Relaxed structures from a DFT study of CH3NCH2 adsorbed on Ru/Si-terminated CsCl-type RuSi(110)

They can include metastable forms and reference structures, such as a clean host or a free molecule. Learned potentials proposed many of the starting structures, and made any amorphous part.

A slab (C2H5NRu32Si32), relaxed in rev-vdW-DF2 with the first 32 atoms held:
72
Lattice="10.1525 0 0 -3.3842 9.5719 0 0 0 22.5" pbc="T T F"
Ru 0.846 1.196 6
Si 3.384 1.196 6
Ru 5.922 1.196 6
Si 8.46 1.196 6
Si 0 3.59 6
Ru 2.538 3.59 6
Si 5.076 3.59 6
Ru 7.614 3.59 6
Ru -0.846 5.982 6
Si 1.692 5.982 6
Ru 4.23 5.982 6
Si 6.768 5.982 6
Si -1.692 8.375 6
Ru 0.846 8.375 6
Si 3.384 8.375 6
Ru 5.922 8.375 6
Si 0 0 8.072
Ru 2.538 0 8.072
Si 5.076 0 8.072
Ru 7.614 0 8.072
Ru -0.846 2.393 8.072
Si 1.692 2.393 8.072
Ru 4.23 2.393 8.072
Si 6.768 2.393 8.072
Si -1.692 4.786 8.072
Ru 0.846 4.786 8.072
Si 3.384 4.786 8.072
Ru 5.922 4.786 8.072
Ru -2.538 7.179 8.072
Si 0 7.179 8.072
Ru 2.538 7.179 8.072
Si 5.076 7.179 8.072
Ru 0.835 1.185 10.087
Ru 5.906 1.2 10.089
Ru 2.542 3.561 10.092
Ru 7.602 3.605 10.109
Ru -0.853 5.982 10.1
Ru 4.228 5.956 10.12
Ru 0.831 8.372 10.081
Ru 5.918 8.363 10.089
Si 3.362 1.165 10.156
Si 8.469 1.203 10.181
Si 0.008 3.595 10.179
Si 5.08 3.59 10.209
Si 1.688 5.984 10.186
Si 6.769 5.977 10.209
Si -1.699 8.37 10.177
Si 3.381 8.386 10.163
Ru 2.524 0.001 12.115
Ru 7.627 0.007 12.116
Ru -0.81 2.415 12.13
Ru 0.856 4.79 12.135
Ru -2.544 7.196 12.134
Ru 2.541 7.236 12.116
Si 1.742 2.427 12.245
Ru 4.271 2.379 12.17
Si 6.832 2.365 12.212
Ru 5.912 4.711 12.201
Si 5.089 7.198 12.189
Si 0.003 0.028 12.263
Si 5.086 0.04 12.298
Si 8.437 4.793 12.297
Si 0.016 7.183 12.256
Si 3.31 4.921 12.458
N 4.43 4.609 13.887
C 4.257 3.175 14.169
H 3.313 2.996 14.714
H 5.101 2.792 14.763
H 4.579 6.516 14.801
C 4.592 5.453 15.081
H 5.552 5.222 15.567
H 3.767 5.261 15.789

A slab (C2H5NRu32Si32), relaxed in rev-vdW-DF2 with the first 32 atoms held:
72
Lattice="10.1525 0 0 -3.3842 9.5719 0 0 0 22.5" pbc="T T F"
Ru 0.846 1.196 6
Si 3.384 1.196 6
Ru 5.922 1.196 6
Si 8.46 1.196 6
Si 0 3.59 6
Ru 2.538 3.59 6
Si 5.076 3.59 6
Ru 7.614 3.59 6
Ru -0.846 5.982 6
Si 1.692 5.982 6
Ru 4.23 5.982 6
Si 6.768 5.982 6
Si -1.692 8.375 6
Ru 0.846 8.375 6
Si 3.384 8.375 6
Ru 5.922 8.375 6
Si 0 0 8.072
Ru 2.538 0 8.072
Si 5.076 0 8.072
Ru 7.614 0 8.072
Ru -0.846 2.393 8.072
Si 1.692 2.393 8.072
Ru 4.23 2.393 8.072
Si 6.768 2.393 8.072
Si -1.692 4.786 8.072
Ru 0.846 4.786 8.072
Si 3.384 4.786 8.072
Ru 5.922 4.786 8.072
Ru -2.538 7.179 8.072
Si 0 7.179 8.072
Ru 2.538 7.179 8.072
Si 5.076 7.179 8.072
Ru 0.856 1.198 10.067
Ru 5.924 1.19 10.084
Ru 2.542 3.595 10.084
Ru 7.617 3.589 10.07
Ru -0.85 5.993 10.083
Ru 4.23 5.992 10.071
Ru 0.847 8.374 10.1
Si 3.375 1.192 10.171
Si 8.448 1.201 10.185
Si 0.017 3.6 10.156
Si 5.058 3.573 10.16
Si 1.696 5.983 10.171
Si 6.765 5.97 10.175
Si -1.685 8.36 10.209
Si 3.378 8.396 10.219
Ru 5.929 8.385 10.197
Ru 2.528 0.013 12.132
Ru -0.814 2.435 12.079
Ru 4.205 2.365 12.119
Ru 5.895 4.726 12.083
Ru 0.854 4.801 12.117
Ru 2.546 7.144 12.125
Ru 7.578 0.098 12.177
Si 8.458 4.751 12.246
Ru -2.493 7.059 12.161
Si 5.035 7.076 12.244
Si 0.069 0.091 12.265
Si 1.697 2.421 12.319
Si 6.756 2.396 12.252
Si 3.367 4.74 12.311
Si -0.003 7.189 12.282
Si 1.714 9.557 12.27
N 5.781 9.179 13.708
C 5.908 7.728 13.892
H 6.959 7.44 14.203
H 9.204 1.453 14.728
H 5.269 7.341 14.706
C 9.205 0.377 14.96
H -0.034 0.133 15.533
H 8.318 0.146 15.57

A slab (C2H5NRu32Si32), relaxed in rev-vdW-DF2 with the first 32 atoms held:
72
Lattice="10.1525 0 0 -3.3842 9.5719 0 0 0 22.5" pbc="T T F"
Ru 0.846 1.196 6
Si 3.384 1.196 6
Ru 5.922 1.196 6
Si 8.46 1.196 6
Si 0 3.59 6
Ru 2.538 3.59 6
Si 5.076 3.59 6
Ru 7.614 3.59 6
Ru -0.846 5.982 6
Si 1.692 5.982 6
Ru 4.23 5.982 6
Si 6.768 5.982 6
Si -1.692 8.375 6
Ru 0.846 8.375 6
Si 3.384 8.375 6
Ru 5.922 8.375 6
Si 0 0 8.072
Ru 2.538 0 8.072
Si 5.076 0 8.072
Ru 7.614 0 8.072
Ru -0.846 2.393 8.072
Si 1.692 2.393 8.072
Ru 4.23 2.393 8.072
Si 6.768 2.393 8.072
Si -1.692 4.786 8.072
Ru 0.846 4.786 8.072
Si 3.384 4.786 8.072
Ru 5.922 4.786 8.072
Ru -2.538 7.179 8.072
Si 0 7.179 8.072
Ru 2.538 7.179 8.072
Si 5.076 7.179 8.072
Ru 0.843 1.198 10.081
Ru 5.928 1.2 10.092
Ru 2.537 3.598 10.093
Ru 7.57 3.621 10.125
Ru 4.275 5.949 10.126
Ru -0.844 5.973 10.094
Ru 0.849 8.373 10.081
Ru 5.913 8.373 10.093
Si 3.381 1.192 10.168
Si 8.464 1.191 10.183
Si 0.005 3.59 10.184
Si 5.071 3.582 10.211
Si 1.687 5.982 10.184
Si 6.773 5.987 10.213
Si -1.689 8.38 10.166
Si 3.381 8.38 10.183
Ru 7.61 0.003 12.136
Ru -0.845 2.392 12.115
Ru 4.206 2.365 12.119
Ru 0.847 4.785 12.139
Ru -2.518 7.21 12.117
Ru 2.539 7.178 12.115
Ru -0.846 9.57 12.112
Si 6.773 2.374 12.213
Si -1.669 4.793 12.23
Si 3.367 4.784 12.23
Si 5.072 7.202 12.218
Si 0.005 0.017 12.292
Si 1.677 2.378 12.288
Ru 5.929 4.784 12.29
Si 0.013 7.191 12.289
Si 1.683 9.553 12.29
N 5.953 4.813 14.459
H 6.864 6.647 14.689
H 4.396 3.442 14.815
H 6.033 2.781 14.985
C 5.407 3.662 15.188
C 6.428 5.768 15.173
H 5.376 3.856 16.272
H 6.407 5.713 16.269

A slab (C2H5NRu32Si32), relaxed in rev-vdW-DF2 with the first 32 atoms held:
72
Lattice="10.1525 0 0 -3.3842 9.5719 0 0 0 22.5" pbc="T T F"
Ru 0.846 1.196 6
Si 3.384 1.196 6
Ru 5.922 1.196 6
Si 8.46 1.196 6
Si 0 3.59 6
Ru 2.538 3.59 6
Si 5.076 3.59 6
Ru 7.614 3.59 6
Ru -0.846 5.982 6
Si 1.692 5.982 6
Ru 4.23 5.982 6
Si 6.768 5.982 6
Si -1.692 8.375 6
Ru 0.846 8.375 6
Si 3.384 8.375 6
Ru 5.922 8.375 6
Si 0 0 8.072
Ru 2.538 0 8.072
Si 5.076 0 8.072
Ru 7.614 0 8.072
Ru -0.846 2.393 8.072
Si 1.692 2.393 8.072
Ru 4.23 2.393 8.072
Si 6.768 2.393 8.072
Si -1.692 4.786 8.072
Ru 0.846 4.786 8.072
Si 3.384 4.786 8.072
Ru 5.922 4.786 8.072
Ru -2.538 7.179 8.072
Si 0 7.179 8.072
Ru 2.538 7.179 8.072
Si 5.076 7.179 8.072
Ru 0.891 1.164 10.126
Ru 5.924 1.188 10.093
Ru 2.529 3.588 10.093
Ru 7.618 3.588 10.081
Ru -0.839 5.986 10.092
Ru 4.227 5.985 10.081
Ru 0.801 8.407 10.125
Ru 5.922 8.384 10.093
Si 3.389 1.202 10.213
Si 8.455 1.197 10.184
Si -0.003 3.595 10.183
Si 5.081 3.596 10.165
Si 1.695 5.979 10.184
Si 6.766 5.979 10.169
Si -1.697 8.369 10.211
Si 3.39 8.376 10.184
Ru 7.617 -0.001 12.138
Ru -0.846 2.394 12.115
Ru 4.252 2.426 12.116
Ru 0.843 4.789 12.137
Ru 5.923 4.786 12.112
Ru 2.538 7.18 12.116
Ru 7.593 7.152 12.119
Si 5.1 0.007 12.226
Si 10.136 -0.001 12.225
Si 1.688 2.418 12.22
Si 0.004 7.162 12.219
Ru 2.543 0.004 12.289
Si 6.782 2.406 12.29
Si 3.39 4.804 12.291
Si 8.452 4.769 12.29
Si 5.061 7.165 12.288
N 2.574 0.053 14.459
H 3.636 1.808 14.667
H -2.5 8.439 14.865
H -0.946 7.591 14.966
C 3.13 0.972 15.162
C -1.457 8.536 15.2
H 3.108 0.931 16.258
H -1.424 8.72 16.286

A slab (C2H5NRu32Si32), relaxed in rev-vdW-DF2 with the first 32 atoms held:
72
Lattice="10.1525 0 0 -3.3842 9.5719 0 0 0 22.5" pbc="T T F"
Ru 0.846 1.196 6
Si 3.384 1.196 6
Ru 5.922 1.196 6
Si 8.46 1.196 6
Si 0 3.59 6
Ru 2.538 3.59 6
Si 5.076 3.59 6
Ru 7.614 3.59 6
Ru -0.846 5.982 6
Si 1.692 5.982 6
Ru 4.23 5.982 6
Si 6.768 5.982 6
Si -1.692 8.375 6
Ru 0.846 8.375 6
Si 3.384 8.375 6
Ru 5.922 8.375 6
Si 0 0 8.072
Ru 2.538 0 8.072
Si 5.076 0 8.072
Ru 7.614 0 8.072
Ru -0.846 2.393 8.072
Si 1.692 2.393 8.072
Ru 4.23 2.393 8.072
Si 6.768 2.393 8.072
Si -1.692 4.786 8.072
Ru 0.846 4.786 8.072
Si 3.384 4.786 8.072
Ru 5.922 4.786 8.072
Ru -2.538 7.179 8.072
Si 0 7.179 8.072
Ru 2.538 7.179 8.072
Si 5.076 7.179 8.072
Ru 0.89 1.18 10.119
Ru 5.928 1.207 10.076
Ru 2.552 3.59 10.1
Ru 7.616 3.591 10.086
Ru -0.843 5.975 10.08
Ru 4.2 6.009 10.109
Ru 0.839 8.373 10.102
Ru 5.917 8.394 10.078
Si 3.377 1.194 10.21
Si 8.466 1.206 10.175
Si 0.002 3.585 10.169
Si 5.072 3.584 10.178
Si 1.693 5.978 10.22
Si 6.752 5.966 10.158
Si -1.691 8.368 10.192
Si 3.394 8.377 10.191
Ru 7.629 0.037 12.12
Si 5.112 0.051 12.109
Ru -0.829 2.4 12.116
Ru 4.255 2.383 12.141
Ru 0.831 4.745 12.13
Ru 5.897 4.771 12.114
Ru 7.544 7.144 12.086
Si 0.002 0.006 12.241
Ru 2.501 7.251 12.206
Ru -0.849 9.496 12.192
Si 1.718 2.33 12.291
Si 6.81 2.442 12.311
Si 3.366 4.808 12.265
Si 8.429 4.767 12.315
Si 5.011 7.172 12.282
Si -0.115 7.012 12.353
N 0.071 8.035 13.837
C 1.527 7.92 14.082
H 1.927 8.812 14.595
H 1.72 7.04 14.723
H -1.817 7.875 14.761
C -0.757 7.965 15.045
H -0.626 8.879 15.646
H -0.473 7.088 15.655
